Relaxed structures: Zn2PAt

Films of Zn2PAt with (110) faces were cut to different thicknesses. Each has the bulk's composition, and bare surfaces. Indices refer to the conventional cell of the ordered crystal (I-42d). The in-plane lattice was held at the bulk's, and all atoms relaxed.

Zn2PAt (I-42d), relaxed in HSE06 (VASP):
{"group": "I-42d", "cell": {"a": 6.082, "c": 11.737}, "sites": [["At", "4b", 0, 0, 0.5], ["P", "4a", 0, 0, 0], ["Zn", "8d", 0.1519, 0.75, 0.125]]}

Zn2PAt (I-42d), relaxed in PBEsol (VASP):
{"group": "I-42d", "cell": {"a": 5.98, "c": 11.636}, "sites": [["At", "4b", 0, 0, 0.5], ["P", "4a", 0, 0, 0], ["Zn", "8d", 0.1557, 0.75, 0.125]]}

The (110) surface of Zn2PAt (I-42d), 4.2 Å film, relaxed in HSE06 (VASP):
8
Lattice="7.2594 0.0344 0 -2.208 6.9155 0 0 0 15.9116" pbc="T T F"
P 2.522 3.649 6.629
At 7.082 0.226 6.716
Zn 0.572 2.793 7.367
Zn 2.293 5.512 7.913
Zn 3.397 2.054 7.998
Zn -0.532 6.251 8.545
At 5.978 3.684 9.196
P 3.626 0.191 9.282

The (110) surface of Zn2PAt (I-42d), 4.2 Å film, relaxed in PBEsol (VASP):
8
Lattice="7.1935 -0.0022 0 -2.2225 6.8416 0 0 0 15.9116" pbc="T T F"
P 2.489 3.612 6.629
At 6.991 0.159 6.762
Zn 0.575 2.738 7.391
Zn 2.241 5.458 7.909
Zn 3.352 2.037 8.003
Zn -0.536 6.159 8.521
At 5.88 3.58 9.149
P 3.6 0.191 9.283

The (110) surface of Zn2PAt (I-42d), 4.2 Å film, relaxed in r2SCAN (VASP):
8
Lattice="7.2429 0.0216 0 -2.2151 6.8959 0 0 0 15.9116" pbc="T T F"
At 7.067 0.199 6.718
P 2.502 3.645 6.651
Zn 0.584 2.761 7.39
Zn 2.267 5.511 7.905
Zn 3.375 2.063 8.006
Zn -0.524 6.209 8.521
At 5.959 3.647 9.193
P 3.61 0.197 9.26

The (110) surface of Zn2PAt (I-42d), 6.3 Å film, relaxed in HSE06 (VASP):
12
Lattice="7.2594 0.0344 0 -2.208 6.9155 0 0 0 18.0259" pbc="T T F"
P 2.495 3.524 6.433
At 4.781 6.935 6.719
Zn 0.589 2.457 7.027
Zn 2.038 5.364 7.636
Zn 3.389 2.223 8.073
P 3.502 0.11 9.013
At 6.024 3.588 9.013
Zn -0.751 6.48 9.952
Zn 3.104 6.83 10.39
Zn 0.37 2.156 10.999
At 2.456 3.737 11.307
P 7.203 0.049 11.593

The (110) surface of Zn2PAt (I-42d), 6.3 Å film, relaxed in PBEsol (VASP):
12
Lattice="7.1935 -0.0022 0 -2.2225 6.8416 0 0 0 18.0259" pbc="T T F"
P 2.525 3.528 6.485
At 4.829 6.78 6.985
Zn 0.659 2.468 7.135
Zn 1.989 5.362 7.647
Zn 3.3 2.323 8.27
P 3.409 0.136 9.013
At 5.969 3.501 9.013
Zn -0.928 6.405 9.756
Zn 2.971 6.712 10.379
Zn 0.341 2.031 10.891
At 2.498 3.574 11.041
P 4.881 6.768 11.541

The (110) surface of Zn2PAt (I-42d), 6.3 Å film, relaxed in r2SCAN (VASP):
12
Lattice="7.2429 0.0216 0 -2.2151 6.8959 0 0 0 18.0259" pbc="T T F"
P 2.535 3.56 6.507
At 4.862 6.901 6.814
Zn 0.656 2.48 7.078
Zn 2.013 5.403 7.651
Zn 3.356 2.307 8.22
P 3.446 0.138 9.013
At 6.022 3.552 9.013
Zn -0.86 6.45 9.806
Zn 3.024 6.793 10.375
Zn 0.358 2.069 10.948
At 2.479 3.621 11.212
P 4.938 6.866 11.519

The (110) surface of Zn2PAt (I-42d), 8.5 Å film, relaxed in HSE06 (VASP):
16
Lattice="7.2594 0.0344 0 -2.208 6.9155 0 0 0 20.1403" pbc="T T F"
P 2.606 3.57 6.437
At 7.211 0.087 6.763
Zn 0.672 2.638 7.133
Zn 2.188 5.43 7.627
Zn 3.576 2.26 8.046
P 3.542 0.132 8.981
At 6.073 3.59 8.982
Zn -0.929 6.653 9.319
Zn 2.701 6.67 10.821
P 7.172 0.149 11.159
At 2.443 3.572 11.158
Zn -0.054 2.242 12.094
Zn -1.442 5.413 12.514
Zn 4.302 2.655 13.007
At 3.581 0.07 13.378
P -1.023 3.553 13.703

The (110) surface of Zn2PAt (I-42d), 8.5 Å film, relaxed in PBEsol (VASP):
16
Lattice="7.1935 -0.0022 0 -2.2225 6.8416 0 0 0 20.1403" pbc="T T F"
P 2.597 3.514 6.514
At 7.087 0.039 6.846
Zn 0.688 2.6 7.262
Zn 2.189 5.392 7.66
Zn 3.497 2.256 8.185
P 3.489 0.109 9.009
At 6.014 3.509 9.077
Zn -0.97 6.517 9.328
Zn 2.627 6.516 10.812
P 7.085 0.108 11.132
At 2.417 3.51 11.064
Zn -0.099 2.257 11.955
Zn -1.408 5.393 12.48
Zn 4.285 2.599 12.878
At 3.491 0.04 13.295
P -0.999 3.515 13.626

The (110) surface of Zn2PAt (I-42d), 8.5 Å film, relaxed in r2SCAN (VASP):
16
Lattice="7.2429 0.0216 0 -2.2151 6.8959 0 0 0 20.1403" pbc="T T F"
P 2.594 3.553 6.49
At 7.184 0.075 6.789
Zn 0.682 2.624 7.203
Zn 2.188 5.416 7.654
Zn 3.541 2.246 8.093
P 3.533 0.124 8.992
At 6.049 3.567 9.012
Zn -0.93 6.627 9.33
Zn 2.691 6.638 10.81
P 7.154 0.135 11.148
At 2.427 3.557 11.128
Zn -0.08 2.236 12.048
Zn -1.434 5.405 12.486
Zn 4.304 2.635 12.937
At 3.562 0.065 13.352
P -1.028 3.542 13.651
